Relaxed structures: In0.125Al0.875As0.625P0.375/Al0.25Ga0.75As on GaAs(001)

Each layer is strained to the substrate's lattice, and an alloy is one quasirandom cell.

A superlattice of the two layers (Al29As41Ga17In2P7), relaxed in r2SCAN:
96
Lattice="7.9917 0 0 0 7.9917 0 0 0 33.853" pbc="T T T"
Al 4.003 0.003 0.63
Al 7.983 7.984 0.644
Al 4.004 3.998 0.684
Al 7.983 4.01 0.697
As 2.004 7.987 2.029
As 2.004 4.009 2.108
As 5.986 4.009 2.134
As 5.987 7.987 2.054
Al 1.999 1.969 3.466
Al 5.993 1.967 3.498
Al 2.037 6.033 3.5
Al 5.95 6.034 3.531
As 0.015 1.895 4.884
As 3.981 1.899 4.883
As 0.013 6.095 4.88
P 3.978 6.1 4.867
In 0.041 3.997 6.404
In 3.956 4.045 6.352
Al 3.948 7.943 6.359
Al 0.049 7.987 6.411
P 2.015 7.975 7.779
As 5.979 7.974 7.769
P 2.017 4.007 7.959
As 5.976 4.007 7.958
Al 2.046 1.963 9.163
Al 5.944 1.952 9.237
Al 2.003 6.026 9.204
Al 5.991 6.036 9.279
As 0.018 1.973 10.568
P 3.975 1.971 10.566
P 0.019 6.019 10.561
P 3.978 6.019 10.564
Al 0.01 4.048 11.91
Al 3.985 3.998 11.862
Al 3.983 7.988 11.91
Al 0.012 7.94 11.956
As 2.016 4.014 13.32
As 5.976 4.014 13.298
As 5.977 7.973 13.332
As 2.014 7.973 13.358
Al 1.998 2.008 14.723
Al 5.994 2.007 14.706
Al 2.056 5.983 14.782
Al 5.935 5.984 14.765
As 4.001 2.002 16.127
As 7.987 2.002 16.129
As 7.986 5.988 16.125
P 4.001 5.981 16.152
Ga 4 4.025 17.52
Ga 7.989 3.999 17.544
Ga 4.001 7.95 17.509
Al 0 7.987 17.538
As 2.006 4.002 18.947
As 2.005 7.984 18.941
As 5.99 7.984 18.946
As 5.988 4.002 18.952
Al 2.008 1.994 20.349
Ga 5.983 1.995 20.362
Al 2.001 5.996 20.362
Ga 5.992 5.996 20.375
As 0.004 1.997 21.765
As 3.992 1.999 21.782
As 0.003 5.994 21.778
As 3.993 5.993 21.783
Ga 7.989 0.001 23.192
Ga 3.999 3.997 23.199
Ga 7.989 3.994 23.193
Ga 3.998 7.991 23.198
As 1.997 0.003 24.609
As 5.995 0.001 24.611
As 1.998 3.994 24.61
As 5.994 3.995 24.612
Al 1.996 1.999 26.023
Ga 5.994 1.998 26.028
Ga 1.997 5.994 26.021
Ga 5.995 5.994 26.025
As 0.002 1.995 27.438
As 3.993 1.996 27.437
As 0 5.999 27.439
As 3.996 5.996 27.44
Ga -0.001 3.998 28.846
Al 0.002 0.002 28.857
Ga 3.997 0.002 28.861
Ga 3.996 3.995 28.85
As 1.994 0.004 30.278
As 5.998 0.002 30.274
As 1.996 3.996 30.264
As 5.995 3.997 30.26
Al 1.992 2.007 31.687
Ga 5.997 2.007 31.686
Al 1.999 5.988 31.678
Ga 5.991 5.988 31.679
As 3.995 2.015 33.097
As 7.99 2.014 33.116
As 0 5.982 33.096
As 3.995 5.981 33.097
